Relaxed structures: Fm-3m MgO(100) on C2/m BiSe2(100)

6 cells of MgO(100) on 1 of BiSe2(100), with [001] along [010]; the film is strained by −0.5% and −3.3% in the plane and +1.4% along its normal. The learned potential PET-MAD placed the film on the substrate, for up to three pairs of terminations. DFT then relaxed up to 6 Å on each side of the interface, with the rest of the substrate held and the rest of the film rigid, and the same atoms of each slab alone.

The interface (16 Bi, 54 Mg, 54 O and 32 Se atoms), relaxed in r2SCAN+rVV10:
156
Lattice="4.1622 0 0 0 12.1382 0 0 0 60.48" pbc="T T F"
Se 0.021 0.497 7.408
Bi 1.554 4.266 8.145
Se 2.446 6.601 8.616
Bi 2.107 12.075 9.197
Se 0.016 9.944 9.367
Se 3.591 4.073 10.017
Se 0.013 1.92 11.007
Se 0.012 8.915 11.517
Bi 2.103 6.903 11.897
Se 2.044 11.706 12.597
Bi 2.081 2.245 13.136
Se 0 5.174 13.287
Se 2.081 8.134 14.369
Bi 0 11.063 14.52
Se 0 1.593 15.091
Bi 0 6.488 15.679
Se 2.081 4.425 16.019
Se 2.081 11.265 16.673
Se 2.081 9.092 17.638
Se 2.081 3.793 18.292
Bi 0 1.731 18.632
Se 0 6.626 19.221
Bi 0 9.294 19.792
Se 2.081 0.084 19.942
Se 0 3.045 21.024
Bi 2.081 5.973 21.175
Se 2.081 8.642 21.746
Bi 2.081 1.398 22.334
Se 0 11.474 22.674
Se 0 6.176 23.328
Se 0 4.003 24.294
Se 0 10.842 24.948
Bi 2.081 8.78 25.288
Se 2.081 1.536 25.876
Bi 2.081 4.205 26.447
Se 0 7.133 26.598
Se 2.081 10.094 27.679
Bi 0 0.884 27.83
Se 4.144 3.565 28.364
Bi 0.034 8.4 29.041
Se 2.091 6.376 29.425
Se 2.084 1.085 29.966
Se 1.652 11.126 31.086
Bi 4.005 3.24 31.589
Se 1.995 5.37 31.581
Se 0.373 8.704 32.813
Bi 3.854 11.11 33.151
Se 1.939 2.523 33.311
O 4.132 10.876 35.731
Mg 4.151 8.783 35.932
Mg 2.058 2.778 36.039
O 2.058 0.707 36.09
Mg 4.139 0.785 36.1
O 4.137 2.763 36.111
O 2.062 4.795 36.094
Mg 4.143 4.78 36.088
Mg 2.064 6.799 36.06
O 4.144 6.795 36.057
O 2.07 8.846 36.059
Mg 2.049 10.844 36.096
Mg 2.06 0.746 38.198
O 4.141 0.703 38.193
O 2.06 2.752 38.221
Mg 4.141 2.768 38.199
Mg 2.062 4.785 38.192
O 4.143 4.789 38.222
O 2.063 6.816 38.206
Mg 4.144 6.814 38.176
Mg 2.064 8.819 38.163
O 4.145 8.858 38.166
O 2.059 10.851 38.173
Mg 4.139 10.841 38.268
O 2.061 0.727 40.329
Mg 4.142 0.743 40.339
Mg 2.061 2.764 40.328
O 4.142 2.753 40.333
O 2.062 4.784 40.338
Mg 4.143 4.787 40.325
Mg 2.062 6.805 40.321
O 4.143 6.814 40.328
O 2.062 8.836 40.323
Mg 4.144 8.819 40.329
Mg 2.061 10.847 40.345
O 4.142 10.85 40.333
Mg 2.062 0.736 42.459
O 4.143 0.736 42.459
O 2.062 2.759 42.459
Mg 4.143 2.759 42.459
Mg 2.062 4.782 42.459
O 4.143 4.782 42.459
O 2.062 6.805 42.459
Mg 4.143 6.805 42.459
Mg 2.062 8.828 42.459
O 4.143 8.828 42.459
O 2.062 10.851 42.459
Mg 4.143 10.851 42.459
O 2.062 0.736 44.58
Mg 4.143 0.736 44.58
Mg 2.062 2.759 44.58
O 4.143 2.759 44.58
O 2.062 4.782 44.58
Mg 4.143 4.782 44.58
Mg 2.062 6.805 44.58
O 4.143 6.805 44.58
O 2.062 8.828 44.58
Mg 4.143 8.828 44.58
Mg 2.062 10.851 44.58
O 4.143 10.851 44.58
Mg 2.062 0.736 46.701
O 4.143 0.736 46.701
O 2.062 2.759 46.701
Mg 4.143 2.759 46.701
Mg 2.062 4.782 46.701
O 4.143 4.782 46.701
O 2.062 6.805 46.701
Mg 4.143 6.805 46.701
Mg 2.062 8.828 46.701
O 4.143 8.828 46.701
O 2.062 10.851 46.701
Mg 4.143 10.851 46.701
O 2.061 0.734 48.805
Mg 4.142 0.734 48.824
Mg 2.061 2.757 48.824
O 4.142 2.757 48.805
O 2.061 4.78 48.805
Mg 4.142 4.78 48.824
Mg 2.061 6.803 48.824
O 4.142 6.803 48.805
O 2.061 8.826 48.805
Mg 4.142 8.826 48.824
Mg 2.061 10.849 48.824
O 4.142 10.85 48.805
Mg 2.061 0.733 50.941
O 4.141 0.733 50.921
O 2.06 2.756 50.921
Mg 4.142 2.756 50.941
Mg 2.061 4.779 50.941
O 4.141 4.779 50.921
O 2.06 6.802 50.921
Mg 4.142 6.802 50.941
Mg 2.061 8.825 50.941
O 4.141 8.825 50.921
O 2.06 10.848 50.921
Mg 4.142 10.848 50.941
O 2.061 0.733 53.065
Mg 4.142 0.732 53.053
Mg 2.061 2.755 53.053
O 4.142 2.756 53.065
O 2.061 4.779 53.065
Mg 4.142 4.778 53.053
Mg 2.061 6.801 53.053
O 4.142 6.802 53.065
O 2.061 8.825 53.065
Mg 4.142 8.824 53.053
Mg 2.061 10.847 53.053
O 4.142 10.848 53.065

The strained slab of Fm-3m MgO(100) alone (54 Mg and 54 O atoms), relaxed in r2SCAN+rVV10:
108
Lattice="4.1622 0 0 0 12.1382 0 0 0 30.24" pbc="T T F"
O 2.069 0.722 6.597
Mg 4.15 0.722 6.636
Mg 2.069 2.745 6.636
O 4.15 2.745 6.597
O 2.069 4.768 6.597
Mg 4.15 4.768 6.636
Mg 2.069 6.791 6.636
O 4.15 6.791 6.597
O 2.069 8.814 6.597
Mg 4.15 8.814 6.636
Mg 2.069 10.837 6.636
O 4.15 10.837 6.597
Mg 2.069 0.722 8.743
O 4.15 0.722 8.75
O 2.069 2.745 8.75
Mg 4.15 2.745 8.743
Mg 2.069 4.768 8.743
O 4.15 4.768 8.75
O 2.069 6.791 8.75
Mg 4.15 6.791 8.743
Mg 2.069 8.814 8.743
O 4.15 8.814 8.75
O 2.069 10.837 8.75
Mg 4.15 10.837 8.743
O 2.069 0.722 10.873
Mg 4.151 0.722 10.874
Mg 2.069 2.745 10.874
O 4.151 2.745 10.873
O 2.069 4.768 10.873
Mg 4.151 4.768 10.874
Mg 2.069 6.791 10.874
O 4.151 6.791 10.873
O 2.069 8.814 10.873
Mg 4.151 8.814 10.874
Mg 2.069 10.837 10.874
O 4.151 10.837 10.873
Mg 2.07 0.722 13
O 4.151 0.722 13
O 2.07 2.745 13
Mg 4.151 2.745 13
Mg 2.07 4.768 13
O 4.151 4.768 13
O 2.07 6.791 13
Mg 4.151 6.791 13
Mg 2.07 8.815 13
O 4.151 8.815 13
O 2.07 10.838 13
Mg 4.151 10.838 13
O 2.07 0.722 15.12
Mg 4.151 0.722 15.12
Mg 2.07 2.745 15.12
O 4.151 2.745 15.12
O 2.07 4.768 15.12
Mg 4.151 4.768 15.12
Mg 2.07 6.791 15.12
O 4.151 6.791 15.12
O 2.07 8.815 15.12
Mg 4.151 8.815 15.12
Mg 2.07 10.838 15.12
O 4.151 10.838 15.12
Mg 2.07 0.722 17.241
O 4.151 0.722 17.241
O 2.07 2.745 17.241
Mg 4.151 2.745 17.241
Mg 2.07 4.768 17.241
O 4.151 4.768 17.241
O 2.07 6.791 17.241
Mg 4.151 6.791 17.241
Mg 2.07 8.815 17.241
O 4.151 8.815 17.241
O 2.07 10.838 17.241
Mg 4.151 10.838 17.241
O 2.068 0.721 19.345
O 4.149 2.744 19.345
O 2.068 4.767 19.345
O 4.149 6.79 19.345
O 2.068 8.813 19.345
O 4.149 10.836 19.345
Mg 4.149 0.721 19.364
Mg 2.068 2.744 19.364
Mg 4.149 4.767 19.364
Mg 2.068 6.79 19.364
Mg 4.149 8.813 19.364
Mg 2.068 10.836 19.364
Mg 2.069 0.72 21.481
O 4.149 0.72 21.461
O 2.068 2.743 21.461
Mg 4.15 2.743 21.481
Mg 2.069 4.766 21.481
O 4.149 4.766 21.461
O 2.068 6.789 21.461
Mg 4.15 6.789 21.481
Mg 2.069 8.812 21.481
O 4.149 8.812 21.461
O 2.068 10.835 21.461
Mg 4.15 10.835 21.481
O 2.068 0.719 23.605
Mg 4.149 0.719 23.593
Mg 2.068 2.742 23.593
O 4.15 2.742 23.605
O 2.068 4.765 23.605
Mg 4.149 4.765 23.593
Mg 2.068 6.788 23.593
O 4.15 6.788 23.605
O 2.068 8.811 23.605
Mg 4.149 8.811 23.593
Mg 2.068 10.834 23.593
O 4.15 10.834 23.605
